Relaxed surfaces of InGa2Ti3 (Pmma)

Miller indices refer to the conventional cell with roughly a = 4.0 Å, b = 4.0 Å, c = 12.3 Å. A slab's termination, or an adsorbate's site, needn't be the most stable one. Unless it was free, the lattice is the bulk crystal's, which may come from another functional.

A (001) slab (8 Ga, 4 In and 12 Ti atoms), relaxed in RPBE:
24
Lattice="4.1269 0 0 0 8.2514 0 0 0 24.7796" pbc="T T F"
In 1.032 0 7.156
In 1.032 4.126 7.156
Ti 3.095 2.063 7.547
Ti 3.095 6.189 7.547
Ga 3.095 0 9.413
Ga 3.095 4.126 9.413
Ti 1.032 2.063 9.504
Ti 1.032 6.189 9.504
Ga 1.032 0 11.402
Ti 3.095 2.063 11.431
Ga 1.032 4.126 11.402
Ti 3.095 6.189 11.431
Ti 1.032 2.063 13.349
Ti 1.032 6.189 13.349
Ga 3.095 0 13.378
Ga 3.095 4.126 13.378
Ti 3.095 2.063 15.276
Ti 3.095 6.189 15.276
Ga 1.032 0 15.366
Ga 1.032 4.126 15.366
Ti 1.032 2.063 17.232
Ti 1.032 6.189 17.232
In 3.095 0 17.623
In 3.095 4.126 17.623

A (001) slab with H added as an adsorbate (16 Ga, 1 H, 8 In and 24 Ti atoms), relaxed in RPBE with the first 24 atoms held:
49
Lattice="-8.2538 0 0 -4.1269 -8.2514 0 0 0 24.7796" pbc="T T F"
In -7.222 -4.126 5.906
In -3.095 -4.126 5.906
In -7.222 0 5.906
In -3.095 0 5.906
Ti -9.286 -6.189 6.297
Ti -5.159 -6.189 6.297
Ti -5.159 -2.063 6.297
Ti -1.032 -2.063 6.297
Ga -9.286 -4.126 8.163
Ga -5.159 -4.126 8.163
Ga -5.159 0 8.163
Ga -1.032 0 8.163
Ti -7.222 -6.189 8.254
Ti -3.095 -6.189 8.254
Ti -7.222 -2.063 8.254
Ti -3.095 -2.063 8.254
Ti -9.286 -6.189 10.181
Ti -5.159 -6.189 10.181
Ga -7.222 -4.126 10.152
Ga -3.095 -4.126 10.152
Ti -5.159 -2.063 10.181
Ti -1.032 -2.063 10.181
Ga -7.222 0 10.152
Ga -3.095 0 10.152
Ga -5.159 -8.246 12.12
Ti -7.222 -6.19 12.098
Ti -3.095 -6.19 12.098
Ga -9.286 -4.131 12.117
Ga -5.159 -4.123 12.14
Ti -7.213 -2.062 12.094
Ti -3.104 -2.062 12.094
Ga -5.159 -0.003 12.141
Ti -9.286 -6.176 14.029
Ti -5.159 -6.191 14.03
Ti -9.286 -2.068 13.989
Ti -5.159 -2.067 14.046
Ga -7.23 -4.124 14.119
Ga -3.087 -4.124 14.119
Ga -7.231 -0.002 14.12
Ga -3.086 -0.002 14.12
H -9.286 -2.071 15.864
Ti -7.22 -6.187 15.983
Ti -3.097 -6.187 15.983
Ti -7.309 -2.064 15.99
Ti -3.008 -2.064 15.99
In -5.159 -4.093 16.376
In -5.159 -0.031 16.369
In -5.159 -8.106 16.505
In -9.286 -4.275 16.515

A (001) slab with H added as an adsorbate (16 Ga, 1 H, 8 In and 24 Ti atoms), relaxed in RPBE with the first 24 atoms held:
49
Lattice="-8.2538 0 0 -4.1269 -8.2514 0 0 0 24.7796" pbc="T T F"
In -7.222 -4.126 5.906
In -3.095 -4.126 5.906
In -7.222 0 5.906
In -3.095 0 5.906
Ti -9.286 -6.189 6.297
Ti -5.159 -6.189 6.297
Ti -5.159 -2.063 6.297
Ti -1.032 -2.063 6.297
Ga -9.286 -4.126 8.163
Ga -5.159 -4.126 8.163
Ga -5.159 0 8.163
Ga -1.032 0 8.163
Ti -7.222 -6.189 8.254
Ti -3.095 -6.189 8.254
Ti -7.222 -2.063 8.254
Ti -3.095 -2.063 8.254
Ti -9.286 -6.189 10.181
Ti -5.159 -6.189 10.181
Ga -7.222 -4.126 10.152
Ga -3.095 -4.126 10.152
Ti -5.159 -2.063 10.181
Ti -1.032 -2.063 10.181
Ga -7.222 0 10.152
Ga -3.095 0 10.152
Ti -11.349 -6.212 12.094
Ti -7.222 -6.211 12.105
Ga -9.288 -4.126 12.116
Ga -5.157 -4.126 12.116
Ti -7.222 -2.04 12.105
Ti -3.095 -2.039 12.094
Ga -5.159 0 12.151
Ga -1.032 0 12.151
Ti -9.296 -6.15 14.044
Ti -5.148 -6.15 14.044
Ga -3.095 -4.126 14.043
Ti -9.296 -2.102 14.044
Ti -5.148 -2.102 14.044
Ga -11.349 -8.229 14.146
Ga -7.222 -4.126 14.064
Ga -3.095 -0.022 14.146
Ti -7.222 -6.212 15.987
Ti -3.095 -6.048 16.046
Ti -3.095 -2.203 16.046
Ti -7.222 -2.04 15.987
In -9.138 -4.126 16.389
In -5.306 -4.126 16.389
In -5.159 0 16.366
In -1.032 0 16.366
H -3.095 -4.126 16.858

A (001) slab with H added as an adsorbate (16 Ga, 1 H, 8 In and 24 Ti atoms), relaxed in RPBE with the first 24 atoms held:
49
Lattice="-8.2538 0 0 -4.1269 -8.2514 0 0 0 24.7796" pbc="T T F"
In -7.222 -4.126 5.906
In -3.095 -4.126 5.906
In -7.222 0 5.906
In -3.095 0 5.906
Ti -9.286 -6.189 6.297
Ti -5.159 -6.189 6.297
Ti -5.159 -2.063 6.297
Ti -1.032 -2.063 6.297
Ga -9.286 -4.126 8.163
Ga -5.159 -4.126 8.163
Ga -5.159 0 8.163
Ga -1.032 0 8.163
Ti -7.222 -6.189 8.254
Ti -3.095 -6.189 8.254
Ti -7.222 -2.063 8.254
Ti -3.095 -2.063 8.254
Ti -9.286 -6.189 10.181
Ti -5.159 -6.189 10.181
Ga -7.222 -4.126 10.152
Ga -3.095 -4.126 10.152
Ti -5.159 -2.063 10.181
Ti -1.032 -2.063 10.181
Ga -7.222 0 10.152
Ga -3.095 0 10.152
Ga -9.288 -8.249 12.126
Ti -7.222 -6.192 12.094
Ti -3.095 -6.185 12.094
Ga -9.29 -4.121 12.131
Ga -5.161 -4.128 12.126
Ti -7.226 -2.063 12.097
Ti -3.099 -2.063 12.101
Ga -1.036 -0.005 12.131
Ti -9.288 -6.184 14.022
Ti -5.161 -6.193 14.022
Ti -5.155 -2.063 14.012
Ti -1.041 -2.063 14.041
Ga -7.221 -8.25 14.136
Ga -11.352 -8.247 14.098
Ga -7.225 -4.13 14.098
Ga -3.094 -4.127 14.136
Ti -7.166 -2.063 15.926
Ti -7.238 -6.164 15.982
Ti -3.111 -6.213 15.982
Ti -3.126 -2.063 16.094
In -9.285 -8.23 16.375
In -9.305 -4.097 16.415
In -5.158 -4.148 16.375
In -1.051 -0.029 16.415
H -2.224 -2.063 17.629

A (001) slab with N added as an adsorbate (16 Ga, 8 In, 1 N and 24 Ti atoms), relaxed in RPBE with the first 24 atoms held:
49
Lattice="-8.2538 0 0 -4.1269 -8.2514 0 0 0 24.7796" pbc="T T F"
In -7.222 -4.126 5.906
In -3.095 -4.126 5.906
In -7.222 0 5.906
In -3.095 0 5.906
Ti -9.286 -6.189 6.297
Ti -5.159 -6.189 6.297
Ti -5.159 -2.063 6.297
Ti -1.032 -2.063 6.297
Ga -9.286 -4.126 8.163
Ga -5.159 -4.126 8.163
Ga -5.159 0 8.163
Ga -1.032 0 8.163
Ti -7.222 -6.189 8.254
Ti -3.095 -6.189 8.254
Ti -7.222 -2.063 8.254
Ti -3.095 -2.063 8.254
Ti -9.286 -6.189 10.181
Ti -5.159 -6.189 10.181
Ga -7.222 -4.126 10.152
Ga -3.095 -4.126 10.152
Ti -5.159 -2.063 10.181
Ti -1.032 -2.063 10.181
Ga -7.222 0 10.152
Ga -3.095 0 10.152
Ga -5.159 -8.25 12.138
Ti -7.215 -6.189 12.093
Ti -3.103 -6.189 12.093
Ga -9.286 -4.127 12.119
Ga -5.159 -4.127 12.138
Ti -7.222 -2.063 12.093
Ti -3.095 -2.063 12.093
Ga -5.159 0.001 12.119
Ti -9.286 -6.189 14.026
Ti -5.159 -6.189 14.005
Ti -9.286 -2.081 14.023
Ti -5.159 -2.045 14.024
Ga -7.23 -4.116 14.114
Ga -3.088 -4.116 14.114
Ga -7.215 -0.01 14.114
Ga -3.103 -0.01 14.114
Ti -11.233 -6.189 15.992
Ti -7.338 -6.189 15.992
Ti -7.222 -2.063 16.001
Ti -3.096 -2.063 16.001
N -9.286 -6.189 16.143
In -5.159 -8.229 16.34
In -5.159 -4.15 16.34
In -9.286 -3.889 16.665
In -5.159 -0.237 16.665

A (001) slab (16 Ga, 8 In and 24 Ti atoms), relaxed in RPBE with the first 24 atoms held:
48
Lattice="-8.2538 0 0 -4.1269 -8.2514 0 0 0 24.7796" pbc="T T F"
In -7.222 -4.126 5.906
In -3.095 -4.126 5.906
In -7.222 0 5.906
In -3.095 0 5.906
Ti -9.286 -6.189 6.297
Ti -5.159 -6.189 6.297
Ti -5.159 -2.063 6.297
Ti -1.032 -2.063 6.297
Ga -9.286 -4.126 8.163
Ga -5.159 -4.126 8.163
Ga -5.159 0 8.163
Ga -1.032 0 8.163
Ti -7.222 -6.189 8.254
Ti -3.095 -6.189 8.254
Ti -7.222 -2.063 8.254
Ti -3.095 -2.063 8.254
Ti -9.286 -6.189 10.181
Ti -5.159 -6.189 10.181
Ga -7.222 -4.126 10.152
Ga -3.095 -4.126 10.152
Ti -5.159 -2.063 10.181
Ti -1.032 -2.063 10.181
Ga -7.222 0 10.152
Ga -3.095 0 10.152
Ti -7.222 -6.189 12.097
Ti -3.095 -6.189 12.097
Ga -9.286 -4.126 12.128
Ga -5.159 -4.126 12.13
Ti -7.222 -2.063 12.097
Ti -3.095 -2.063 12.097
Ga -5.159 0 12.128
Ga -1.032 0 12.13
Ti -9.286 -6.189 14.026
Ti -5.159 -6.189 14.028
Ti -5.159 -2.063 14.027
Ti -1.032 -2.063 14.027
Ga -7.223 -4.126 14.115
Ga -3.095 -4.126 14.115
Ga -7.221 0 14.115
Ga -3.096 0 14.115
Ti -7.222 -6.189 15.983
Ti -3.095 -6.189 15.983
Ti -7.222 -2.063 15.983
Ti -3.096 -2.063 15.983
In -9.286 -4.127 16.381
In -5.159 -4.126 16.38
In -5.159 0 16.382
In -1.032 -0.001 16.38
